Relaxed surfaces of PdPS (Pbcn)

Miller indices refer to the conventional cell with roughly a = 13.8 Å, b = 5.7 Å, c = 5.7 Å. A slab's termination, or an adsorbate's site, needn't be the most stable one. Unless it was free, the lattice is the bulk crystal's, which may come from another functional.

A (100) slab (8 P, 8 Pd and 8 S atoms), relaxed in r2SCAN+rVV10:
24
Lattice="5.6282 0 0 0 5.6463 0 0 0 24.8172" pbc="T T F"
S 3.588 2.545 6.929
S 2.04 5.368 6.929
Pd 1.405 1.903 7.533
Pd 4.223 4.726 7.533
P 4.885 1.224 7.923
P 0.744 4.047 7.923
P 4.886 1.601 10.104
P 0.742 4.424 10.104
Pd 1.391 0.915 10.55
Pd 4.237 3.738 10.55
S 3.589 0.281 11.104
S 2.039 3.105 11.104
S 0.775 0.281 13.713
S 4.853 3.105 13.713
Pd 4.205 0.915 14.267
Pd 1.423 3.738 14.267
P 2.072 1.601 14.713
P 3.556 4.424 14.713
P 2.071 1.224 16.894
P 3.558 4.047 16.894
Pd 4.219 1.903 17.284
Pd 1.409 4.726 17.284
S 0.774 2.545 17.888
S 4.854 5.368 17.888

A (100) slab (16 P, 16 Pd and 16 S atoms), relaxed in r2SCAN+rVV10 with the first 24 atoms held:
48
Lattice="5.6282 0 0 0 5.6463 0 0 0 37.8469" pbc="T T F"
S 0.766 0.252 13.655
S 4.862 3.075 13.655
Pd 4.209 0.896 14.16
Pd 1.419 3.719 14.16
P 2.084 1.585 14.59
P 3.544 4.408 14.59
P 2.084 1.238 16.742
P 3.544 4.061 16.742
Pd 4.209 1.928 17.172
Pd 1.419 4.751 17.172
S 0.766 2.572 17.677
S 4.862 5.395 17.677
S 3.58 2.572 20.17
S 2.048 5.395 20.17
Pd 1.395 1.928 20.675
Pd 4.233 4.751 20.675
P 4.898 1.238 21.105
P 0.73 4.061 21.105
P 4.898 1.585 23.257
P 0.73 4.408 23.257
Pd 1.395 0.896 23.687
Pd 4.233 3.719 23.687
S 3.58 0.252 24.192
S 2.048 3.075 24.192
S 3.589 2.511 6.859
S 2.039 5.334 6.859
Pd 1.406 1.87 7.464
Pd 4.223 4.693 7.464
P 4.885 1.192 7.854
P 0.743 4.015 7.854
P 4.886 1.566 10.034
P 0.742 4.389 10.034
Pd 1.391 0.881 10.48
Pd 4.237 3.704 10.48
S 3.588 0.246 11.032
S 2.04 3.069 11.032
S 0.774 0.246 26.814
S 4.854 3.069 26.814
Pd 4.205 0.881 27.367
Pd 1.423 3.704 27.367
P 2.072 1.566 27.813
P 3.556 4.389 27.813
P 2.071 1.192 29.993
P 3.557 4.015 29.993
Pd 4.22 1.87 30.383
Pd 1.408 4.693 30.383
S 0.775 2.511 30.988
S 4.853 5.334 30.988
